Relaxed structures from a DFT study of Ti on Al's site in YAl3N4 (Cm)

They can include metastable forms and reference structures, such as a clean host or a free molecule. Learned potentials proposed many of the starting structures, and made any amorphous part.

A periodic cell (Al26N36TiY9, net moment 1 μB), relaxed in DD-RSH-CAM:
72
Lattice="0 -9.8123 0 9.1326 0 5.0285 -8.6343 -4.9061 5.0669" pbc="T T T"
Y 0 -9.819 0.047
N 0.142 -8.161 1.344
N 0.147 -4.907 1.338
N 0.144 -1.655 1.346
Al 1.852 -8.171 2.077
Al 1.853 -4.907 2.081
Al 1.855 -1.64 2.077
Al -1.334 -8.175 2.46
Al -1.323 -4.911 2.459
Al -1.333 -1.648 2.458
N -1.211 -9.818 3.435
N 4.7 -8.175 3.442
N 4.718 -4.908 3.429
N -1.212 -3.277 3.45
N 4.701 -1.641 3.442
N -1.214 -6.545 3.451
N 1.301 -8.189 3.929
N 1.293 -4.906 3.948
N 1.301 -1.623 3.928
N -4.623 -9.813 3.974
N 7.172 -9.814 4.043
N -4.644 -6.533 3.971
N -4.648 -3.28 3.968
Al 0.405 -9.813 4.443
Al 0.412 -6.564 4.446
Al 6.328 -4.906 4.447
Al 0.413 -3.25 4.446
Al -5.518 -11.445 4.484
Al -5.517 -8.18 4.486
Al 6.301 -8.17 4.488
Al -5.547 -4.908 4.467
Al 6.306 -1.644 4.487
Y 3.206 -8.176 5.047
Y 3.222 -4.91 5.037
Y 3.205 -1.644 5.045
Y -2.694 -9.809 5.05
Y -2.715 -6.534 5.056
Y -2.717 -3.274 5.052
N -2.563 -11.45 6.389
N 3.359 -9.817 6.382
N -2.561 -8.171 6.392
N 3.375 -6.54 6.381
N -2.594 -4.9 6.408
N 3.377 -3.279 6.378
N 0.182 -12.983 6.45
N -5.812 -11.447 6.526
N 0.113 -9.812 6.509
N -5.811 -8.179 6.527
N 6.021 -8.168 6.524
N 0.186 -6.642 6.453
N -5.836 -4.905 6.514
N 6.038 -4.909 6.504
N 6.021 -1.647 6.524
Al -0.849 -11.427 7.119
Al 5.059 -9.815 7.132
Al -0.845 -8.195 7.119
Al 5.068 -6.537 7.131
Al 5.068 -3.279 7.13
Ti -0.776 -4.902 7.174
Al -4.036 -11.45 7.513
Al 1.888 -9.816 7.499
Al -4.036 -8.178 7.513
Al 1.899 -6.575 7.484
Al -4.061 -4.908 7.523
Al 1.902 -3.244 7.481
N 2.009 -11.444 8.493
N 2.012 -8.189 8.493
N 1.935 -4.909 8.456
N -1.422 -11.455 9.003
N -1.421 -8.171 9.002
Y 0.505 -11.441 10.09
Y 0.506 -8.18 10.088

A periodic cell (Al26N36TiY9, charge +1), relaxed in HSE06:
72
Lattice="0 -9.8123 0 9.1326 0 5.0285 -8.6343 -4.9061 5.0669" pbc="T T T"
Y 0.03 -9.81 0.057
N 0.142 -4.91 1.343
N 0.152 -8.159 1.355
N 0.151 -1.657 1.352
Al 1.862 -8.163 2.086
Al 1.853 -4.907 2.078
Al 1.861 -1.65 2.085
Al -1.34 -4.91 2.45
Al -1.337 -8.178 2.455
Al -1.336 -1.642 2.456
N -1.21 -9.816 3.433
N 4.722 -8.184 3.424
N 4.712 -4.909 3.427
N 4.719 -1.632 3.422
N -1.233 -6.547 3.454
N -1.234 -3.274 3.453
N -4.625 -9.812 3.965
N 1.3 -8.175 3.952
N -4.636 -6.533 3.969
N 1.283 -4.905 3.952
N -4.637 -3.277 3.967
N 1.299 -1.634 3.951
Al 0.403 -6.55 4.431
Al 0.403 -3.261 4.429
Al -5.518 -11.442 4.484
Al 0.406 -9.811 4.456
Al -5.518 -8.182 4.485
Al 6.317 -8.15 4.478
Al -5.533 -4.906 4.47
Al 6.32 -4.906 4.459
Al 6.314 -1.662 4.477
Y -2.701 -9.813 5.038
Y 3.222 -8.18 5.037
Y 3.212 -4.909 5.033
Y 3.221 -1.636 5.037
Y -8.626 -11.449 5.063
Y -8.627 -8.186 5.064
Y -2.714 -6.533 5.056
Y -2.717 -3.277 5.054
N -2.565 -11.455 6.376
N 3.357 -9.815 6.374
N -2.566 -8.169 6.376
N 3.362 -6.542 6.376
N 3.361 -3.275 6.376
N -5.809 -11.445 6.525
N 0.103 -9.811 6.51
N -5.81 -8.18 6.525
N 6.028 -8.173 6.493
N 0.112 -6.569 6.503
N -5.807 -4.907 6.516
N -2.481 -4.904 6.463
N 6.029 -4.907 6.498
N 0.115 -3.241 6.5
N 6.029 -1.64 6.493
Al -0.868 -11.418 7.137
Al 5.061 -9.813 7.122
Al -0.869 -8.205 7.138
Al 5.066 -6.537 7.122
Al 5.065 -3.276 7.121
Ti -0.78 -4.903 7.182
Al -4.041 -11.445 7.502
Al 1.885 -9.815 7.493
Al -4.042 -8.185 7.501
Al 1.913 -6.563 7.509
Al -4.061 -4.908 7.531
Al 1.913 -3.256 7.509
N 2.003 -11.445 8.487
N 2.002 -8.185 8.489
N 1.95 -4.91 8.476
N -1.421 -11.444 9.005
N -1.422 -8.178 9.006
N -1.408 -4.907 9.033

A periodic cell (Al26N36TiY9, atomic moments summing to 0.9 μB), relaxed in HSE06:
72
Lattice="0 -9.8123 0 9.1326 0 5.0285 -8.6343 -4.9061 5.0669" pbc="T T T"
Y -0.003 -9.818 0.035
N 0.143 -8.163 1.341
N 0.147 -4.907 1.335
N 0.145 -1.653 1.342
Al 1.856 -8.172 2.075
Al 1.855 -4.907 2.078
Al 1.858 -1.638 2.074
Al -1.337 -8.175 2.457
Al -1.327 -4.911 2.455
Al -1.336 -1.648 2.455
N -1.214 -9.818 3.433
N 4.696 -8.174 3.442
N -1.219 -6.545 3.45
N 4.711 -4.908 3.429
N -1.217 -3.277 3.448
N 4.696 -1.642 3.441
N 1.301 -8.188 3.928
N 1.294 -4.906 3.945
N 1.301 -1.622 3.926
N -4.621 -9.813 3.975
N -4.638 -6.533 3.974
N -4.643 -3.28 3.972
N 7.163 -9.816 4.05
Al 0.405 -9.812 4.446
Al 0.411 -6.562 4.446
Al 0.413 -3.25 4.444
Al -5.517 -11.446 4.486
Al -5.515 -8.179 4.488
Al 6.299 -8.167 4.492
Al -5.543 -4.908 4.471
Al 6.324 -4.907 4.452
Al 6.302 -1.649 4.491
Y 3.204 -8.175 5.048
Y 3.218 -4.91 5.037
Y 3.203 -1.645 5.045
Y -2.694 -9.809 5.05
Y -2.709 -6.528 5.062
Y -2.712 -3.278 5.057
N 0.182 -12.977 6.443
N -2.563 -11.45 6.389
N 3.359 -9.817 6.381
N -2.562 -8.17 6.392
N 0.185 -6.647 6.448
N 3.375 -6.54 6.382
N -2.573 -4.899 6.425
N 3.376 -3.28 6.38
N -5.81 -11.447 6.522
N 0.114 -9.812 6.505
N -5.81 -8.179 6.522
N 6.022 -8.168 6.522
N -5.828 -4.904 6.512
N 6.038 -4.909 6.502
N 6.021 -1.648 6.522
Al -0.848 -11.426 7.121
Al 5.062 -9.815 7.131
Al -0.845 -8.196 7.122
Al 5.07 -6.537 7.133
Al 5.07 -3.28 7.132
Ti -0.755 -4.901 7.189
Al -4.041 -11.449 7.511
Al 1.885 -9.816 7.498
Al -4.042 -8.179 7.511
Al 1.894 -6.574 7.484
Al -4.06 -4.907 7.526
Al 1.895 -3.247 7.482
N 2.007 -11.445 8.492
N 2.009 -8.19 8.492
N 1.939 -4.91 8.456
N -1.424 -11.454 9.004
N -1.424 -8.174 9.004
Y 0.503 -11.443 10.086
Y 0.504 -8.178 10.086

A periodic cell (Al26N36TiY9, charge -1, atomic moments summing to 1.6 μB), relaxed in HSE06:
72
Lattice="0 -9.8123 0 9.1326 0 5.0285 -8.6343 -4.9061 5.0669" pbc="T T T"
N 0.129 -8.167 1.316
N 0.144 -4.898 1.326
N 0.128 -1.627 1.315
Al 1.842 -8.182 2.054
Al 1.85 -4.896 2.076
Al 1.842 -1.609 2.053
Al -1.343 -8.166 2.448
Al -1.342 -1.632 2.446
Al -1.328 -4.899 2.451
N -1.223 -9.805 3.437
N -1.215 -6.532 3.438
N 4.697 -4.899 3.437
N -1.216 -3.265 3.436
N 4.662 -8.147 3.461
N 4.66 -1.651 3.461
N 1.29 -8.186 3.9
N 1.3 -4.895 3.942
N 1.291 -1.603 3.899
N -4.628 -9.801 3.984
N -4.628 -6.522 3.993
N -4.626 -3.269 3.994
N 7.063 -9.802 4.145
Al 0.398 -9.802 4.434
Al 0.41 -6.56 4.439
Al 0.41 -3.23 4.437
Al -5.512 -11.44 4.499
Al -5.512 -8.165 4.498
Al 6.273 -8.162 4.513
Al -5.544 -4.896 4.478
Al 6.316 -4.896 4.456
Al 6.273 -1.629 4.513
Y 3.167 -11.446 5.053
Y -2.703 -9.804 5.053
Y 3.167 -8.164 5.052
Y -2.685 -6.511 5.085
Y 3.213 -4.899 5.053
Y -2.683 -3.286 5.086
N 0.221 -12.903 6.404
N -2.569 -11.436 6.403
N 3.356 -9.804 6.383
N -2.569 -8.173 6.403
N 0.22 -6.701 6.407
N 3.383 -6.532 6.387
N -2.596 -4.899 6.443
N 3.383 -3.265 6.388
N -5.819 -11.439 6.522
N 0.11 -9.802 6.51
N -5.819 -8.166 6.521
N -5.832 -4.896 6.51
N 6.034 -4.897 6.511
N 6.006 -8.146 6.554
N 6.007 -1.646 6.553
Al -0.841 -11.421 7.118
Al 5.058 -9.802 7.139
Al -0.841 -8.183 7.119
Al 5.068 -6.528 7.154
Ti -0.643 -4.893 7.227
Al 5.069 -3.266 7.154
Al -4.052 -11.441 7.518
Al 1.885 -9.806 7.505
Al -4.052 -8.169 7.518
Al 1.886 -6.571 7.476
Al -4.049 -4.899 7.549
Al 1.886 -3.228 7.476
N 1.963 -4.9 8.43
N 2.016 -11.431 8.5
N 2.015 -8.181 8.499
N -1.436 -11.441 9.01
N -1.437 -8.162 9.01
Y 0.443 -14.709 10.056
Y 0.495 -11.44 10.076
Y 0.494 -8.167 10.076

A periodic cell (Al26N36TiY9, atomic moments summing to 0.9 μB), relaxed in HSE06:
72
Lattice="0 -9.8123 0 9.1326 0 5.0285 -8.6343 -4.9061 5.0669" pbc="T T T"
N 0.137 -8.176 1.329
N 0.138 -4.908 1.335
N 0.136 -1.639 1.329
Al 1.849 -8.183 2.067
Al 1.847 -4.906 2.076
Al 1.849 -1.629 2.067
Al -1.345 -8.179 2.446
Al -1.34 -4.91 2.448
Al -1.345 -1.639 2.446
N -1.221 -9.815 3.432
N 4.685 -8.168 3.435
N -1.226 -6.547 3.441
N 4.7 -4.909 3.427
N -1.227 -3.273 3.44
N 4.683 -1.649 3.435
N 1.288 -8.186 3.926
N 1.288 -1.623 3.925
N -4.631 -9.811 3.972
N 7.135 -9.813 4.036
N -4.644 -6.534 3.973
N 1.285 -4.905 3.951
N -4.645 -3.278 3.971
Al 0.393 -9.812 4.444
Al 0.401 -6.562 4.43
Al 0.4 -3.249 4.429
Al -5.519 -11.444 4.49
Al -5.52 -8.181 4.49
Al 6.293 -8.175 4.477
Al -5.544 -4.907 4.477
Al 6.314 -4.907 4.453
Al 6.292 -1.638 4.477
Y -2.706 -9.814 5.044
Y 9.1 -9.814 5.022
Y 3.195 -8.178 5.037
Y 3.211 -4.91 5.038
Y 3.193 -1.639 5.037
Y -2.71 -6.525 5.061
Y -2.712 -3.287 5.059
N -2.575 -11.451 6.384
N 3.35 -9.815 6.375
N -2.575 -8.176 6.385
N 3.369 -6.545 6.374
N -2.55 -4.905 6.43
N 3.368 -3.274 6.373
N 0.16 -12.98 6.465
N -5.823 -11.446 6.519
N 0.101 -9.812 6.509
N -5.823 -8.179 6.52
N 6.013 -8.169 6.52
N 0.16 -6.645 6.467
N -5.823 -4.906 6.512
N 6.027 -4.907 6.501
N 6.014 -1.645 6.518
Al -0.868 -11.419 7.128
Al 5.054 -9.814 7.126
Al -0.868 -8.205 7.129
Al 5.064 -6.542 7.13
Ti -0.673 -4.904 7.131
Al 5.063 -3.272 7.129
Al -4.053 -11.449 7.505
Al 1.88 -9.816 7.497
Al -4.053 -8.181 7.506
Al 1.912 -6.578 7.496
Al -4.042 -4.909 7.528
Al 1.913 -3.242 7.497
N 1.951 -4.91 8.449
N 2.004 -11.442 8.495
N 2.003 -8.191 8.495
N -1.431 -11.449 9.005
N -1.432 -8.176 9.005
Y 0.495 -11.45 10.087
Y 0.494 -8.177 10.087

A periodic cell (Al26N36TiY9, charge +1), relaxed in DD-RSH-CAM:
72
Lattice="0 -9.8123 0 9.1326 0 5.0285 -8.6343 -4.9061 5.0669" pbc="T T T"
Y 0.034 -9.809 0.053
N 0.15 -8.159 1.349
N 0.139 -4.91 1.335
N 0.148 -1.656 1.346
Al 1.857 -8.163 2.087
Al 1.847 -4.906 2.077
Al 1.855 -1.65 2.085
Al -1.336 -4.91 2.449
Al -1.333 -8.178 2.455
Al -1.333 -1.641 2.455
N -1.208 -9.816 3.437
N 4.725 -8.184 3.429
N 4.714 -4.909 3.431
N 4.722 -1.632 3.427
N -1.229 -6.547 3.456
N -1.23 -3.273 3.454
N -4.623 -9.812 3.967
N 1.303 -8.175 3.955
N -4.632 -6.534 3.969
N 1.287 -4.905 3.954
N -4.633 -3.276 3.968
N 1.302 -1.635 3.954
Al 0.404 -6.55 4.43
Al 0.403 -3.262 4.427
Al -5.519 -11.442 4.483
Al 0.406 -9.812 4.455
Al -5.518 -8.182 4.484
Al 6.318 -8.15 4.477
Al -5.528 -4.906 4.471
Al 6.32 -4.906 4.458
Al 6.315 -1.662 4.476
Y -2.702 -9.814 5.037
Y 3.222 -8.181 5.035
Y 3.212 -4.909 5.032
Y -2.716 -3.275 5.049
Y 3.222 -1.635 5.034
Y -8.627 -8.186 5.062
Y -2.714 -6.535 5.051
N -2.568 -11.455 6.371
N 3.353 -9.815 6.369
N -2.569 -8.171 6.37
N 3.358 -6.542 6.37
N 3.356 -3.274 6.37
N -5.811 -11.445 6.53
N 0.101 -9.812 6.516
N -5.811 -8.179 6.53
N 6.026 -8.174 6.497
N 0.106 -6.564 6.511
N -5.808 -4.907 6.522
N -2.484 -4.905 6.45
N 6.027 -4.906 6.503
N 0.109 -3.248 6.508
N 6.027 -1.639 6.497
Al -0.875 -11.418 7.138
Al 5.054 -9.813 7.122
Al -0.876 -8.206 7.138
Al 5.06 -6.537 7.12
Al 5.059 -3.276 7.119
Ti -0.787 -4.903 7.181
Al -4.038 -11.445 7.503
Al 1.887 -9.815 7.494
Al -4.039 -8.185 7.502
Al 1.918 -6.562 7.51
Al -4.055 -4.908 7.53
Al 1.916 -3.257 7.511
N 2.005 -11.446 8.49
N 2.004 -8.184 8.492
N 1.958 -4.91 8.482
N -1.418 -11.443 9.008
N -1.418 -8.178 9.009
N -1.401 -4.907 9.03
Y 0.506 -11.451 10.089

A periodic cell (Al26N36TiY9, atomic moments summing to 0.9 μB), relaxed in DD-RSH-CAM:
72
Lattice="0 -9.8123 0 9.1326 0 5.0285 -8.6343 -4.9061 5.0669" pbc="T T T"
N 0.135 -8.173 1.328
N 0.136 -4.908 1.329
N 0.134 -1.643 1.328
Al 1.845 -8.182 2.07
Al 1.841 -4.906 2.077
Al 1.844 -1.631 2.069
Al -1.342 -8.178 2.449
Al -1.343 -1.641 2.449
Al -1.335 -4.91 2.451
N -1.218 -9.815 3.436
N 4.694 -8.171 3.438
N -1.222 -6.546 3.447
N 4.702 -4.909 3.433
N -1.223 -3.273 3.446
N 4.692 -1.646 3.437
N 1.294 -8.186 3.929
N 1.294 -1.624 3.928
N -4.629 -9.811 3.975
N -4.648 -6.535 3.97
N 1.287 -4.905 3.954
N -4.649 -3.277 3.969
N 7.152 -9.813 4.051
Al 0.395 -9.812 4.443
Al 0.402 -6.565 4.432
Al 0.401 -3.247 4.431
Al -5.522 -11.443 4.489
Al -5.523 -8.181 4.49
Al 6.298 -8.178 4.479
Al -5.547 -4.907 4.473
Al 6.315 -4.907 4.452
Al 6.298 -1.635 4.479
Y -2.706 -9.815 5.044
Y 9.109 -9.815 5.033
Y 3.2 -8.18 5.032
Y 3.21 -4.91 5.036
Y -2.719 -3.284 5.05
Y 3.198 -1.637 5.031
Y -2.717 -6.529 5.051
N -2.577 -11.45 6.379
N 3.346 -9.815 6.369
N -2.577 -8.177 6.378
N 3.364 -6.546 6.366
N -2.563 -4.906 6.401
N 3.363 -3.271 6.365
N 0.158 -12.976 6.469
N -5.822 -11.446 6.524
N 0.099 -9.812 6.513
N -5.822 -8.179 6.525
N 6.011 -8.169 6.526
N 0.159 -6.65 6.47
N -5.83 -4.906 6.513
N 6.026 -4.907 6.508
N 6.011 -1.645 6.525
Al -0.871 -11.418 7.125
Al 5.046 -9.813 7.128
Al -0.872 -8.206 7.126
Al 5.056 -6.542 7.127
Ti -0.679 -4.905 7.133
Al 5.055 -3.272 7.126
Al -4.046 -11.449 7.507
Al 1.881 -9.816 7.496
Al -4.046 -8.181 7.507
Al 1.913 -6.581 7.494
Al -4.036 -4.909 7.517
Al 1.915 -3.238 7.494
N 2.004 -11.44 8.499
N 2.003 -8.191 8.498
N 1.944 -4.909 8.451
N -1.426 -11.448 9.006
N -1.427 -8.176 9.007
Y 0.494 -11.451 10.085
Y 0.494 -8.177 10.085

A periodic cell (Al26N36TiY9, charge -1, atomic moments summing to 1.7 μB), relaxed in DD-RSH-CAM:
72
Lattice="0 -9.8123 0 9.1326 0 5.0285 -8.6343 -4.9061 5.0669" pbc="T T T"
N 0.124 -8.163 1.315
N 0.143 -4.898 1.323
N 0.124 -1.632 1.314
Al 1.835 -8.182 2.057
Al 1.845 -4.897 2.08
Al 1.835 -1.612 2.056
Al -1.339 -8.162 2.452
Al -1.32 -4.897 2.458
Al -1.339 -1.632 2.451
N -1.222 -9.803 3.444
N -1.209 -6.53 3.449
N 4.701 -4.898 3.44
N -1.21 -3.264 3.448
N 4.67 -8.152 3.466
N 4.668 -1.643 3.467
N 1.298 -8.192 3.902
N 1.303 -4.896 3.949
N 1.298 -1.6 3.901
N -4.621 -9.802 3.988
N -4.632 -6.525 3.99
N -4.631 -3.268 3.99
N 7.077 -9.803 4.163
Al 0.398 -9.803 4.433
Al 0.415 -6.569 4.446
Al 0.416 -3.224 4.444
Al -5.515 -11.439 4.494
Al -5.516 -8.167 4.494
Al 6.278 -8.166 4.516
Al -5.54 -4.897 4.48
Al 6.319 -4.897 4.451
Al 6.277 -1.628 4.516
Y 3.171 -11.447 5.049
Y 3.172 -8.164 5.049
Y 3.214 -4.899 5.049
Y -2.699 -9.804 5.058
Y -2.698 -6.519 5.072
Y -2.697 -3.277 5.072
N 0.235 -12.887 6.405
N -2.571 -11.441 6.397
N 3.353 -9.805 6.377
N -2.572 -8.168 6.397
N 0.234 -6.718 6.407
N 3.38 -6.532 6.378
N -2.636 -4.898 6.403
N 3.381 -3.266 6.379
N -5.82 -11.44 6.524
N 0.109 -9.803 6.515
N -5.82 -8.167 6.523
N -5.848 -4.897 6.514
N 6.035 -4.897 6.517
N 6.006 -8.146 6.563
N 6.006 -1.647 6.562
Al -0.842 -11.421 7.11
Al 5.051 -9.803 7.141
Al -0.842 -8.185 7.11
Al 5.06 -6.528 7.15
Al 5.061 -3.265 7.15
Ti -0.663 -4.895 7.217
Al -4.044 -11.444 7.521
Al 1.886 -9.804 7.503
Al -4.045 -8.164 7.521
Al 1.89 -6.572 7.47
Al -4.054 -4.897 7.535
Al 1.889 -3.223 7.471
N 1.959 -4.898 8.434
N 2.015 -11.428 8.503
N 2.013 -8.18 8.502
N -1.429 -11.443 9.01
N -1.43 -8.162 9.01
Y 0.452 -14.709 10.068
Y 0.493 -11.439 10.078
Y 0.492 -8.17 10.078

A periodic cell (Al26N36TiY9, atomic moments summing to 0.9 μB), relaxed in DD-RSH-CAM:
72
Lattice="0 -9.8123 0 9.1326 0 5.0285 -8.6343 -4.9061 5.0669" pbc="T T T"
Y 0 -9.817 0.045
N 0.14 -8.16 1.339
N 0.144 -4.908 1.332
N 0.141 -1.655 1.338
Al 1.85 -8.171 2.076
Al 1.85 -4.907 2.079
Al 1.852 -1.639 2.074
Al -1.334 -8.174 2.46
Al -1.324 -4.911 2.458
Al -1.334 -1.647 2.457
N -1.211 -9.818 3.439
N 4.7 -8.174 3.448
N 4.717 -4.908 3.432
N 4.699 -1.64 3.444
N -1.213 -6.545 3.456
N -1.213 -3.277 3.452
N 1.306 -8.188 3.931
N 1.298 -4.907 3.949
N 1.306 -1.622 3.928
N -4.619 -9.813 3.976
N 7.174 -9.822 4.048
N -4.638 -6.533 3.973
N -4.646 -3.28 3.969
Al 0.406 -9.812 4.446
Al 6.329 -4.908 4.45
Al 0.415 -3.249 4.445
Al -5.518 -11.445 4.486
Al -5.515 -8.18 4.488
Al 6.304 -8.174 4.492
Al 0.414 -6.564 4.452
Al -5.545 -4.908 4.47
Al 6.302 -1.649 4.492
Y -2.695 -9.807 5.049
Y 3.207 -8.176 5.046
Y 3.222 -4.911 5.035
Y -2.72 -3.27 5.048
Y 3.205 -1.644 5.043
Y -2.712 -6.529 5.059
N 0.18 -12.979 6.447
N -2.566 -11.449 6.383
N 3.356 -9.818 6.376
N -2.564 -8.17 6.386
N 3.375 -6.54 6.375
N -2.598 -4.891 6.403
N 3.373 -3.28 6.372
N -5.811 -11.447 6.527
N 0.114 -9.813 6.509
N -5.811 -8.179 6.527
N 6.023 -8.169 6.526
N 0.189 -6.646 6.458
N -5.835 -4.904 6.515
N 6.038 -4.909 6.505
N 6.02 -1.649 6.527
Al -0.852 -11.425 7.118
Al 5.057 -9.815 7.13
Al -0.848 -8.196 7.119
Al 5.067 -6.538 7.131
Al 5.064 -3.28 7.129
Ti -0.774 -4.898 7.174
Al -4.036 -11.45 7.512
Al 1.888 -9.817 7.498
Al -4.037 -8.178 7.511
Al 1.902 -6.577 7.484
Al -4.063 -4.905 7.524
Al 1.9 -3.245 7.479
N 2.008 -11.446 8.496
N 2.012 -8.19 8.498
N 1.935 -4.91 8.46
N -1.419 -11.458 9.005
N -1.418 -8.173 9.004
Y 0.504 -11.441 10.088
Y 0.506 -8.181 10.087
